Relaxed structures: amorphous Si57H43 at 1.748 g/cm³

A learned potential made each cell by melting and quenching, and DFT then relaxed it at 0 K.

A cell of the glass, at a fixed density (H62Si82), relaxed in r2SCAN+rVV10:
144
Lattice="13.0981 0 0 0 13.0981 0 0 0 13.0981" pbc="T T T"
Si 2.262 0.987 0.008
H 12.278 0.985 0.021
Si 7.917 6.33 0.029
Si 0.728 4.88 0.339
Si 10.224 5.751 0.253
Si 1.892 8.215 0.255
Si 7.893 12.341 0.256
Si 5.541 12.563 0.332
H 0.974 11.126 0.388
Si 8.749 10.141 0.49
Si 3.887 7.033 0.628
Si 11.67 3.943 0.832
H 6.725 2.786 0.892
Si 2.188 10.456 0.93
Si 5.18 8.913 1.003
Si 11.03 9.78 0.998
Si 7.429 8.342 1.182
Si 11.28 7.496 1.395
H 4.556 4.24 1.823
Si 8.518 0.463 2.166
Si 7.208 2.408 2.243
H 9.99 0.651 2.314
Si 2.233 1.425 2.311
H 2.594 2.87 2.281
H 11.599 3.615 2.291
Si 3.844 5.444 2.345
H 12.821 12.014 2.429
Si 1.541 5.171 2.523
H 9.247 4.821 2.608
H 7.702 8.034 2.623
Si 5.266 12.191 2.651
H 11.483 7.258 2.839
H 0.85 1.334 2.868
H 6.953 5.451 2.95
Si 12.012 10.838 2.863
H 5.98 2.002 2.98
H 1.058 6.517 2.951
Si 4.641 9.933 3.05
Si 7.961 4.387 3.213
Si 2.348 10.315 3.333
H 7.932 10.704 3.3
H 0.984 4.186 3.488
H 4.575 5.925 3.551
H 10.871 11.377 3.642
Si 7.396 12.078 3.582
Si 3.781 0.469 3.801
H 0.092 7.993 3.821
Si 0.315 9.42 4.147
H 10.815 5.369 4.224
H 5.459 9.434 4.197
H 2.638 7.595 4.272
H 9.703 1.81 4.5
H 5.026 3.28 4.659
H 8.157 4.273 4.677
H 10.805 7.718 4.858
H 2.762 4.497 4.963
Si 2.498 12.034 4.969
H 9.999 11.243 5.198
Si 4.619 2.013 5.32
H 1.152 12.618 5.25
Si 10.953 6.32 5.351
H 4.735 7.752 5.413
H 0.782 2.499 5.587
Si 3.29 7.464 5.603
H 6.469 6.213 5.666
H 11.043 3.295 5.845
Si 10.039 2.196 5.902
H 12.321 6.172 5.93
Si 7.201 12.3 5.876
H 3.464 2.307 6.223
Si 3.226 5.205 6.188
H 4.672 4.882 6.345
Si 0.293 9.662 6.506
Si 9.373 11.683 6.473
Si 6.404 1.234 6.616
H 7.56 4.16 6.755
H 0.209 11.116 6.824
Si 7.139 6.74 6.886
Si 8.088 2.8 7.037
Si 3.413 11.145 7.036
H 12.158 13.086 6.954
Si 0.836 2.431 7.074
Si 9.413 6.239 7.082
Si 5.748 10.895 7.098
Si 10.736 0.368 7.203
Si 2.435 8.96 7.164
H 1.351 1.095 7.481
H 12.549 2.577 7.593
Si 6.737 8.896 7.696
Si 8.859 9.888 7.834
H 5.077 3.205 7.916
H 9.526 5.016 7.929
Si 2.164 4.123 7.968
H 13.046 7.252 8.335
Si 10.142 8.073 8.299
Si 12.357 8.573 8.286
H 11.562 5.147 8.536
Si 6.343 0.745 8.921
Si 6.41 5.782 8.893
Si 4.008 3.135 8.961
H 6.668 4.327 8.976
Si 2.374 7.429 9.045
Si 3.05 12.235 9.161
Si 8.215 2.132 9.308
Si 6.187 11.586 9.347
Si 10.39 1.173 9.389
H 1.608 12.502 9.423
H 0.039 11.25 9.507
Si 1.368 5.378 9.741
Si 4.496 6.806 9.714
Si 8.377 11.034 9.761
H 8.987 12.382 9.765
Si 4.246 1.034 9.863
Si 12.194 4.898 9.859
Si 5.884 8.646 9.977
H 0.205 1.949 10.113
H 4.559 3.943 10.086
Si -0.001 9.896 10.14
H 10.635 0.088 10.383
Si 11.982 2.605 10.375
Si 9.693 7.705 10.528
Si 2.261 9.221 10.461
Si 4.267 10.584 10.471
Si 7.471 6.989 10.709
Si 8.001 3.346 11.287
Si 11.396 6.428 11.435
Si 9.42 9.827 11.397
H 9.308 4.05 11.521
Si 2.274 4.312 11.643
Si 4.18 5.75 11.802
H 2.361 8.344 11.831
Si 11.616 10.47 11.902
Si 6.463 5.013 11.961
H 11.768 11.954 12.02
H 8.473 12.868 12.082
Si 4.412 1.186 12.232
H 7.921 2.26 12.301
H 1.312 1.954 12.507
H 5.008 2.529 12.512
H 10.011 1.528 12.62
Si 11.397 2.07 12.597
H 1.787 12.75 12.674
Si 4.299 10.699 12.829
Si 13.028 7.023 13.064

A cell of the glass, at a fixed density (H62Si82), relaxed in r2SCAN+rVV10:
144
Lattice="13.0981 0 0 0 13.0981 0 0 0 13.0981" pbc="T T T"
H 10.906 12.91 0.047
H 3.361 3.22 0.159
Si 7.744 3.05 0.415
Si 10.225 9.852 0.529
H 10.841 2.717 0.729
Si 6.744 5.133 0.694
Si 2.572 8.934 0.775
H 4.074 9.058 0.763
H 3.724 6.099 1.116
H 6.543 10.326 1.137
Si 12.329 6.615 1.209
Si 12.359 8.981 1.156
H 1.613 11.871 1.166
H 7.72 0.104 1.316
Si 4.606 0.696 1.277
Si 8.213 6.794 1.417
H 2.29 2.829 1.473
Si 9.782 3.405 1.517
H 12.774 0.364 1.628
Si 6.831 1.275 1.609
H 9.408 10.438 1.631
H 4.411 12.416 1.794
Si 10.234 5.718 1.874
H 11.25 11.615 1.94
Si 4.895 5.703 1.96
H 12.151 2.519 2.311
Si 3.258 2.233 2.436
Si 6.096 9.772 2.439
Si 12.156 12.559 2.629
Si 6.281 7.479 2.732
H 4.784 10.356 2.809
H 8.86 11.455 2.906
Si 0.44 5.366 2.955
Si 2.054 8.909 3.127
H 2.78 12.066 3.132
H 0.079 11.691 3.265
Si 12.957 3.134 3.389
Si 12.807 8.826 3.444
Si 4.164 4.114 3.507
H 7.082 10.189 3.473
Si 9.515 2.434 3.62
H 1.022 0.293 3.705
Si 7.285 1.837 3.824
Si 1.592 1.643 3.91
H 7.133 4.867 3.952
Si 2.636 10.973 4.125
Si 10.694 0.446 4.162
Si 10.226 6.226 4.159
Si 9.087 11.869 4.313
H 5.96 12.262 4.329
Si 2.308 5.26 4.385
Si 6.254 3.794 4.53
Si 12.44 6.752 4.481
Si 3.106 7.437 4.626
Si 5.429 7.38 4.907
Si 7.121 12.931 4.971
Si 9.961 4.159 5.172
Si 9.257 7.893 5.441
Si 12.082 3.336 5.548
H 5.624 6.038 5.508
H 7.772 7.901 5.52
Si 12.327 9.919 5.495
H 5.105 1.882 5.632
Si 9.997 10.141 5.612
H 5.604 10.451 5.772
Si 4.244 11.038 5.813
H 5.81 8.367 5.95
Si 1.071 11.334 5.88
H 6.338 3.929 6.009
H 4.344 12.492 6.069
Si 1.958 1.938 6.169
Si 1.116 4.123 6.203
Si 11.158 1.29 6.262
H 9.037 4.087 6.336
H 6.924 13.023 6.443
Si 13.008 7.866 6.458
H 9.758 1.678 6.628
Si 2.205 8.05 6.66
Si 4.167 1.871 6.785
H 9.603 10.516 7.006
H 6.81 6.174 7.231
Si 2.626 10.235 7.237
Si 1.126 0.083 7.302
Si 9.797 6.996 7.54
H 4.479 0.664 7.598
H 9.069 5.738 7.847
Si 12.076 0.242 8.099
H 10.042 3.547 8.174
H 8.581 0.766 8.291
H 12.378 5.293 8.259
Si 11.997 6.883 8.319
Si 0.917 4.955 8.353
H 11.436 12.035 8.449
H 2.11 12.897 8.382
Si 4.438 3.304 8.55
Si 6.352 6.47 8.61
Si 2.346 6.78 8.556
H 6.148 9.765 8.608
H 12.935 9.855 8.748
H 2.64 10.587 8.676
H 5.8 2.91 8.998
Si 4.238 5.591 9.048
H 9.957 9.74 9.123
Si 9.135 8.498 9.161
Si 6.824 8.651 9.336
Si 10.105 3.103 9.596
Si 8.615 1.249 9.703
Si 12.064 1.844 9.792
Si 0.855 3.196 9.908
H 7.215 1.621 10.051
Si 3.022 2.338 10.14
H 3.496 9.154 10.148
H 8.495 11.31 10.06
H 3.053 0.851 10.215
Si 0.176 9.482 10.16
Si 7.24 5.204 10.344
Si 2.227 8.372 10.282
H 6.633 3.856 10.37
Si 12.137 7.499 10.609
H 0.448 12.44 10.695
Si 9.472 4.993 10.873
Si 9.884 7.298 11.004
Si 8.998 12.377 10.974
H 12.018 1.195 11.134
Si 3.938 5.681 11.41
Si 0.004 11.307 11.577
Si 6.627 8.591 11.681
Si 3.984 3.426 11.945
H 5.399 2.962 12.018
Si 0.176 3.952 11.991
Si 6.056 6.35 11.966
H 7.955 2.666 12.087
H 7.99 12.451 12.079
H 11.871 3.505 12.188
Si 0.173 6.225 12.222
H 5.645 9.564 12.229
H 9.561 4.604 12.311
Si 2.289 7.173 12.263
H 2.962 11.69 12.315
Si 10.857 11.702 12.263
Si 8.708 8.301 12.762
H 4.209 0.71 12.94
H 0.993 3.328 13.071
Si 1.827 11.03 13.05

A cell of the glass, at a fixed density (H62Si82), relaxed in r2SCAN+rVV10:
144
Lattice="13.0981 0 0 0 13.0981 0 0 0 13.0981" pbc="T T T"
H 5.292 0.793 0.124
Si 10.893 3.4 0.122
Si 4.517 9.58 0.097
Si 1.781 3.21 0.338
H 1.089 4.535 0.295
H 11.864 4.52 0.265
Si 8.537 10.224 0.434
Si 6.353 11.037 0.448
Si 0.426 11.074 0.39
H 10.855 7.036 0.495
Si 2.796 11.209 0.527
H 6.522 3.329 0.835
Si 5.534 6.316 0.791
Si 7.846 6.525 0.999
Si 12.174 7.473 1.041
Si 12.128 12.821 1.123
Si 8.089 1.388 1.258
H 4.476 8.94 1.46
Si 10.315 11.286 1.485
H 8.3 5.285 1.692
Si 12.138 9.713 1.696
H 8.517 0.05 1.767
H 6.733 1.57 1.83
Si 8.469 8.506 1.984
Si 9.73 2.843 2.071
H 12.386 6.526 2.166
Si 2.214 7.685 2.477
H 9.871 8.357 2.463
Si 1.671 2.721 2.596
Si 4.079 6.238 2.591
H 10.655 1.837 2.68
H 11.677 3.969 2.696
Si 3.558 11.372 2.731
Si 5.89 11.1 2.78
H 1.849 1.303 3.011
H 10.145 5.706 3.165
Si 13.001 4.032 3.36
H 3.178 12.639 3.428
Si 12.224 12.523 3.505
Si 2.996 4.399 3.587
Si 1.149 5.948 3.64
Si 2.213 9.737 3.604
Si 9.458 4.523 3.746
H 6.318 4.603 3.744
Si 7.115 9.238 3.672
Si 9.935 11.896 3.693
H 5.438 0.96 3.815
Si 13.059 10.34 3.753
H 8.72 1.831 4.139
H 10.111 7.361 4.209
Si 6.291 12.901 4.213
Si 8.519 0.421 4.564
Si 7.368 5.118 4.691
H 12.829 3.801 4.821
Si 4.425 6.786 4.846
H 11.344 2.068 4.883
H 10.286 4.065 4.904
Si 8.865 10.192 4.912
Si 6.612 7.393 5.065
Si 12.319 0.986 5.164
Si 10.172 8.322 5.335
Si 2.81 8.413 5.359
H 0.564 1.551 5.465
Si 0.809 7.216 5.521
Si 12.372 8.964 5.509
Si 3.705 4.711 5.767
H 8.775 0.37 6.036
H 4.701 1.857 6.111
H 7.87 2.43 6.183
H 4.379 11.234 6.248
H 1.268 11.479 6.192
Si 5.682 11.965 6.258
H 10.602 11.699 6.513
Si 7.154 3.67 6.587
H 2.485 4.995 6.557
H 12.557 9.609 6.845
Si 7.517 10.592 6.793
Si 4.902 3.081 6.941
H 0.925 3.533 6.9
H 9.137 5.824 6.923
Si 11.59 12.739 6.908
H 2.701 0.97 7.069
Si 9.215 7.293 7.165
Si 7.08 8.293 7.168
H 5.643 13.021 7.306
H 12.366 5.285 7.418
Si 0.579 11.901 7.449
Si 0.389 6.269 7.549
H 7.862 4.15 7.801
H 10.959 0.56 7.886
H 12.046 2.611 7.903
H 2.358 8.63 7.945
H 8.221 11.286 7.903
Si 1.643 0.753 8.105
Si 0.419 2.779 8.076
H 6.258 5.67 8.065
H 1.572 5.607 8.154
H 0.683 10.794 8.437
Si 5.99 6.971 8.748
H 11.569 12.042 9.019
Si 10.394 7.756 9.065
Si 4.162 2.706 9.198
Si 12.682 7.557 9.233
H 5.055 12.412 9.256
Si 2.753 8.62 9.392
H 3.83 9.642 9.531
H 9.878 4.695 9.747
H 8.172 10.077 9.667
H 10.169 1.345 9.942
H 5.405 2.259 9.901
H 5.997 4.242 9.853
Si 9.603 9.762 9.904
Si 3.945 6.731 10.014
Si 0.825 3.87 10.133
Si 2.668 1.023 10.157
Si 3.132 4.498 10.278
Si 11.022 11.538 10.304
Si 10.347 5.88 10.523
H 0.922 12.018 10.624
Si 4.361 12.527 10.571
Si 0.828 8.868 10.693
H 8.147 4.193 10.815
Si 12.674 5.745 10.784
Si 6.943 7.105 10.848
H 3.796 11.186 10.867
Si 6.791 4.761 10.992
Si 10.175 0.467 11.16
Si 0.017 10.981 11.218
H 7.713 2.239 11.295
Si 0.922 2.013 11.594
H 4.031 2.058 11.905
Si 8.013 0.991 12.047
Si 8.913 6.844 12.042
Si 4.963 7.577 12.004
Si 9.703 8.991 12.02
H 9.939 3.75 12.127
Si 3.763 3.469 12.316
Si 5.959 12.96 12.265
Si 0.602 7.172 12.365
H 11.161 9.105 12.365
Si 11.899 1.375 12.528
H 1.941 6.701 12.856
H 3.12 12.472 12.886
Si 5.789 4.225 13.009

A cell of the glass, at a fixed density (H62Si82), relaxed in r2SCAN+rVV10:
144
Lattice="13.0981 0 0 0 13.0981 0 0 0 13.0981" pbc="T T T"
Si 6.677 11.294 0.028
Si 6.535 1.687 0.084
Si 3.231 10.488 0.135
H 8.683 4.049 0.276
Si 7.393 9.061 0.252
Si 0.201 0.114 0.357
Si 4.334 0.914 0.469
H 8.858 9.115 0.491
Si 0.969 11 0.467
H 12.525 3.866 0.878
Si 11.169 0.84 1.063
H 9.212 6.761 1.089
H 1.207 0.816 1.213
H 11.205 5.461 1.368
Si 4.279 7.239 1.421
H 6.461 11.64 1.487
Si 3.355 5.132 1.729
Si 11.91 8.474 1.727
H 11.47 2.113 1.783
Si 10.468 6.646 1.873
Si 9.161 13.047 1.862
Si 6.89 2.911 1.975
Si 6.353 8.002 2.071
H 1.23 2.948 2.206
H 11.359 9.721 2.323
H 3.453 7.999 2.414
Si 3.822 11.028 2.417
H 9.222 11.641 2.364
Si 1.59 10.376 2.638
Si 4.772 3.504 2.72
H 9.292 9.399 2.686
Si 3.837 1.295 2.779
H 0.318 5.181 2.78
H 7.259 7.035 2.76
Si 0.769 8.196 2.948
H 10.05 3.717 3.017
Si 1.559 5.985 3.027
Si 1.636 2.02 3.3
H 10.119 6.418 3.302
Si 7.896 1.217 3.364
Si 8.652 3.402 3.408
H 0.524 1.068 3.543
Si 5.388 9.581 3.488
H 11.785 11.851 3.58
H 0.742 11.044 3.67
H 5.288 4.158 3.95
Si 9.333 9.772 4.12
H 8.147 4.293 4.484
H 1.849 12.616 4.463
H 3.616 3.598 4.568
Si 7.198 10.508 4.604
Si 10.747 11.587 4.611
H 5.04 5.902 4.722
H 9.913 12.821 4.728
Si 4.711 0.347 4.826
H 9.671 8.544 4.896
Si 6.949 12.785 4.852
Si 2.247 3.367 5.125
Si 0.403 8.792 5.195
Si 1.974 5.655 5.292
H 12.256 9.596 5.308
Si 4.316 8.806 5.434
Si 2.795 12.188 5.522
H 12.427 0.714 5.594
H 5.567 3.4 5.681
H 12.024 6.171 5.842
Si 4.132 6.472 5.763
H 11.403 11.431 5.931
Si 2.333 9.894 5.973
H 7.07 10.114 6.047
H 9.572 2.612 6.157
Si 0.207 6.769 6.316
Si 5.162 2.164 6.411
H 12.701 4.066 6.476
H 7.292 7.569 6.685
Si 12.816 0.926 7.017
Si 2.963 2.474 7.126
H 8.62 4.604 7.132
Si 7.52 12.794 7.128
H 0.039 10.813 7.246
Si 2.008 0.372 7.27
Si 9.022 3.195 7.419
Si 5.104 9.442 7.579
Si 12.729 3.164 7.663
H 5.916 4.582 7.716
Si 7.115 1.861 7.789
Si 5.152 5.857 7.809
H 0.252 6.76 7.802
Si 9.609 9.539 7.819
Si 6.575 7.681 8
H 10.775 6.195 8.053
Si 2.843 9.384 8.217
Si 9.413 11.86 8.152
Si 6.164 11.35 8.416
H 2.357 7.99 8.472
Si 11.51 12.893 8.602
Si 12.853 10.992 8.705
Si 1.683 3.417 8.807
H 4.187 5.716 8.925
Si 10.803 3.337 8.973
H 1.95 4.812 9.244
Si 10.944 5.635 9.427
Si 8.298 8.414 9.421
Si 11.308 9.492 9.438
Si 2.687 12.94 9.418
H 11.887 8.131 9.64
Si 8.044 10.726 9.728
Si 1.811 10.835 9.734
Si 6.019 1.635 9.758
H 12.35 5.893 9.839
Si 4.944 12.677 9.934
H 2.982 6.368 10.151
Si 11.286 1.422 10.288
H 6.991 5.741 10.257
Si 2.035 1.806 10.479
Si 9.579 6.97 10.805
H 8.518 3.787 10.971
H 1.709 10.269 11.103
H 0.911 6.781 11.216
H 4.858 6.012 11.318
Si 6.166 5.331 11.416
H 11.394 11.919 11.444
Si 5.699 3.076 11.455
Si 2.348 6.52 11.48
Si 10.996 10.478 11.539
H 4.798 8.38 11.616
Si 0.087 1.653 11.666
H 8.713 6.208 11.728
H 10.459 7.77 11.707
H 12.624 4.763 11.755
H 0.19 8.424 11.909
H 10.611 4.293 12.004
Si 3.512 2.598 12.08
H 7.17 8.278 12.103
Si 9.953 1.25 12.165
Si 9.363 3.51 12.172
H 9.658 10.476 12.173
Si 4.638 12.039 12.231
Si 3.612 8.249 12.522
Si 0.16 3.795 12.69
H 6.787 5.71 12.714
Si 2.396 4.526 12.797
Si 12.593 9.378 12.803
Si 8.111 0.014 12.868

A cell of the glass, at a fixed density (H62Si83), relaxed in r2SCAN+rVV10:
145
Lattice="13.1497 0 0 0 13.1497 0 0 0 13.1497" pbc="T T T"
Si 9.607 0.636 0.004
H 9.331 10.053 0.117
H 1.774 8.764 0.222
H 0.015 10.228 0.173
Si 1.917 12.713 0.222
Si 3.309 3.114 0.253
Si 8.115 7.136 0.514
Si 11.782 7.896 0.518
Si 5.283 1.952 0.747
Si 9.855 2.804 0.873
H 6.953 7.999 0.852
H 4.872 7.129 1.035
Si 11.277 12.411 1.006
Si 4.843 10.427 1.204
Si 6.548 3.823 1.304
H 2.731 5.989 1.26
Si 0.755 8.686 1.314
Si 12.086 2.529 1.373
Si 7.048 11.202 1.419
Si 12.78 4.725 1.513
H 10.717 11.201 1.692
H 7.931 10.061 1.768
H 5.209 1.244 2.047
Si 2.952 4.692 1.957
Si 4.698 8.227 2.007
H 1.115 7.457 2.102
H 7.741 0.973 2.186
Si 11.325 6.412 2.243
H 4.109 11.034 2.35
Si 9.024 6.115 2.448
Si 8.523 3.824 2.471
Si 1.447 12.725 2.483
Si 12.455 0.559 2.566
H 3.389 8.064 2.691
Si 4.98 4.329 2.983
H 5.768 8.133 3.042
Si 1.085 10.393 2.958
H 4.457 12.827 3.009
Si 7.518 12.879 2.968
Si 1.096 4.626 3.285
H 11.891 6.951 3.516
H 2.327 9.901 3.61
H 8.817 12.492 3.591
Si 3.321 0.311 3.711
H 8.542 6.766 3.704
H 8.999 9.929 3.704
H 5.453 5.37 3.942
H 6.528 0.026 4.03
H 0.747 3.383 4.018
H 13.143 10.214 3.956
H 1.039 5.803 4.196
H 5.567 10.487 4.243
Si 4.034 2.511 4.268
H 8.401 1.424 4.419
H 10.439 2.691 4.41
Si 8.96 2.788 4.499
Si 11.721 0.04 4.713
H 2.789 3.206 4.686
H 11.722 11.703 4.684
H 10.333 0.465 4.974
H 3.252 12.747 5.014
Si 8.565 9.872 5.126
H 1.304 1.366 5.275
H 8.621 8.444 5.542
Si 6.361 10.597 5.506
H 2.743 7.757 5.581
H 11.795 3.451 5.681
H 2.726 10.146 5.735
H 5.314 5.741 5.921
H 9.519 10.662 5.948
H 6.248 11.993 5.982
H 8.196 0.196 6.106
H 2.17 4.439 6.143
H 12.17 9.905 6.135
Si 0.185 0.869 6.175
H 5.998 7.798 6.212
Si 4.615 1.889 6.433
H 7.095 4.444 6.365
H 10.633 6.116 6.389
Si 3.086 8.912 6.463
H 2.232 11.792 6.533
H 5.944 1.214 6.566
Si 8.391 3.728 6.551
H 3.557 0.898 6.776
Si 12.529 2.914 6.866
Si 5.399 8.991 6.887
Si 1.18 4.292 7.242
Si 4.877 5.654 7.33
Si 1.032 12.188 7.315
Si 9.971 5.196 7.36
H 10.028 8.692 7.379
Si 12.276 10.752 7.361
Si 8.689 0.109 7.507
H 3.631 6.454 7.491
H 0.688 5.659 7.567
H 4.553 12.288 7.683
Si 10.961 12.71 7.776
Si 4.467 3.529 8.06
Si 8.192 2.277 8.437
H 1.636 7.131 8.399
Si 2.012 8.56 8.535
H 12.089 6.756 8.639
Si 11.371 3.85 8.655
Si 9.617 8.4 8.778
Si 7.435 11.876 8.826
Si 8.627 6.325 8.859
Si 6.307 6.37 9.017
Si 5.158 12.263 9.045
Si 2.351 3.502 9.11
Si 5.844 8.639 9.198
Si 13.095 9.513 9.224
Si 6.153 2.855 9.499
H 12.397 4.588 9.455
Si 7.909 9.741 9.571
Si 1.655 12.457 9.561
Si 11.674 7.714 9.708
Si 10.842 12.325 10.03
Si 9.825 2.859 10.072
Si 3.696 8.902 10.128
Si 2.54 1.407 10.181
H 8.998 5.862 10.236
Si 4.909 1.072 10.254
H 1.723 6.417 10.29
Si 3.546 11.195 10.369
Si 12.927 11.427 10.546
Si 5.982 4.828 10.758
Si 8.66 11.553 10.789
Si 1.98 5.067 10.861
Si 10.87 1.154 11.233
H 3.497 8.192 11.428
H 9.827 8.651 11.401
Si 11.846 6.475 11.761
Si 3.985 4.876 11.968
H 10.414 5.504 11.999
Si 9.422 4.116 12.082
Si 5.587 0.295 12.328
Si 12.697 2.324 12.279
Si 0.089 4.65 12.264
Si 1.779 1.655 12.358
Si 7.365 5.154 12.613
Si 3.932 11.756 12.629
Si 7.703 12.458 12.682
H 4.261 6.055 12.832
Si 13.075 11.623 12.811
Si 9.744 8.686 12.881

A cell of the glass, at a fixed density (H62Si82), relaxed in r2SCAN+rVV10:
144
Lattice="13.0981 0 0 0 13.0981 0 0 0 13.0981" pbc="T T T"
H 12.866 9.606 0.079
Si 0.342 12.142 0.053
Si 0.933 6.826 0.521
Si 5.241 7.15 0.484
Si 4.913 10.287 0.601
Si 8.511 1.94 0.706
H 2.435 2.968 0.669
H 9.877 6.278 0.844
Si 8.393 6.191 0.915
Si 7.08 0.106 1.032
H 0.051 5.759 1.08
Si 2.212 12.939 1.138
Si 4.576 5.077 1.27
H 3.107 5.069 1.523
H 1.625 9.71 1.504
H 11.28 2.692 1.553
Si 8.106 11.027 1.617
H 5.565 7.911 1.732
Si 2.462 2.056 1.847
H 9.29 2.174 1.948
H 10.918 9.746 1.873
Si 12.065 12.649 1.86
H 10.937 4.633 2.065
Si 1.504 8.393 2.194
Si 10.336 11.093 2.189
H 2.377 12.119 2.378
Si 11.792 1.775 2.597
H 11.539 6.825 2.786
Si 5.839 0.583 2.927
Si 4.941 9.887 2.915
H 0.258 8.457 3.016
Si 7.796 7.122 3.057
Si 4.303 2.275 3.24
Si 5.393 4.314 3.338
Si 11.235 5.449 3.267
Si 0.762 2.471 3.377
H 6.429 6.623 3.402
Si 7.235 9.521 3.377
H 4.002 6.936 3.579
Si 3.369 8.278 3.615
Si 7.612 3.807 3.935
Si 7.687 1.493 4.038
Si 4.756 11.944 4.02
Si 12.785 11.934 4.011
H 0.584 10.743 4.116
H 3.368 12.418 4.283
Si 0.017 4.527 4.384
H 4.768 5.136 4.414
Si 9.118 5.614 4.378
H 10.599 8.099 4.401
Si 10.494 11.448 4.475
H 3.788 1.903 4.594
H 1.08 5.564 4.596
Si 11.273 1.849 4.925
Si 0.315 0.825 5.013
H 2.951 8.53 5.023
Si 9.505 0.394 5.065
H 5.464 7.413 5.742
H 0.635 8.251 5.747
Si 7.298 9.982 5.761
Si 10.546 8.199 5.89
Si 7.413 2.944 6.146
H 2.905 10.694 6.101
Si 5.828 11.808 6.079
H 0.967 0.773 6.349
Si 12.12 3.576 6.274
Si 9.565 10.255 6.263
H 8.894 0.138 6.402
H 8.843 2.76 6.561
Si 9.423 6.278 6.636
H 3.178 0.701 6.737
H 3.822 2.978 6.715
Si 12.681 8.287 6.804
Si 6.284 0.911 6.888
Si 6.144 8.135 6.866
H 0.063 2.925 7.128
H 5.08 4.554 7.247
Si 3.925 10.933 7.166
H 0.615 11.211 7.181
Si 4.081 1.681 7.395
H 0.946 5.592 7.641
H 10.911 12.786 7.595
Si 6.461 4.378 7.734
Si 10.998 4.982 7.757
H 3.432 5.289 7.768
Si 7.482 6.523 7.929
Si 12.795 10.33 7.955
Si 10.69 11.368 7.998
Si 12.853 6.357 8.108
H 1.55 8.005 8.144
H 3.354 11.923 8.104
Si 4.471 8.98 8.301
H 9.117 0.917 8.488
H 1.423 12.894 8.58
Si 7.665 0.995 8.783
Si 3.227 5.56 9.218
Si 2.61 7.837 9.178
H 0.26 10.178 9.332
H 10.012 11.371 9.321
H 5.378 12.397 9.332
H 0.695 3.566 9.451
Si 6.872 3.002 9.635
H 13.06 6.668 9.553
Si 3.407 1.821 9.659
H 10.717 2.489 9.664
Si 10.525 3.957 9.83
H 10.894 8.027 9.781
H 8.105 9.535 9.856
Si 2.004 13.048 9.948
Si 2.058 3.71 10.036
Si 6.65 12.511 10.126
Si 7.323 6.414 10.321
Si 4.974 9.735 10.439
H 12.134 0.154 10.474
Si 5.121 5.633 10.623
Si 7.2 10.379 10.693
Si 8.397 4.354 10.757
H 9.189 1.025 10.899
Si 3.057 11.16 10.868
H 10.912 10.14 10.96
Si 5.201 2.219 11.144
Si 11.072 8.669 11.119
Si 2.014 9.043 11.162
H 4.477 6.812 11.299
Si 0.199 0.504 11.357
H 0.085 5.078 11.445
H 0.169 2 11.474
H 1.966 3.803 11.519
Si 11.739 4.803 11.625
H 11.069 6.095 11.923
H 9.972 8.197 12.006
H 11.168 1.71 12.121
Si 5.79 0.211 12.154
Si 9.893 0.97 12.21
Si 0.007 8.467 12.236
Si 4 8.642 12.333
Si 5.395 4.11 12.433
Si 7.289 7.528 12.487
H 10.125 12.629 12.517
H 11.541 3.924 12.807
Si 3.892 12.157 12.806
H 2.041 6.16 12.886
Si 7.164 9.868 12.942
Si 7.731 4.077 13.016
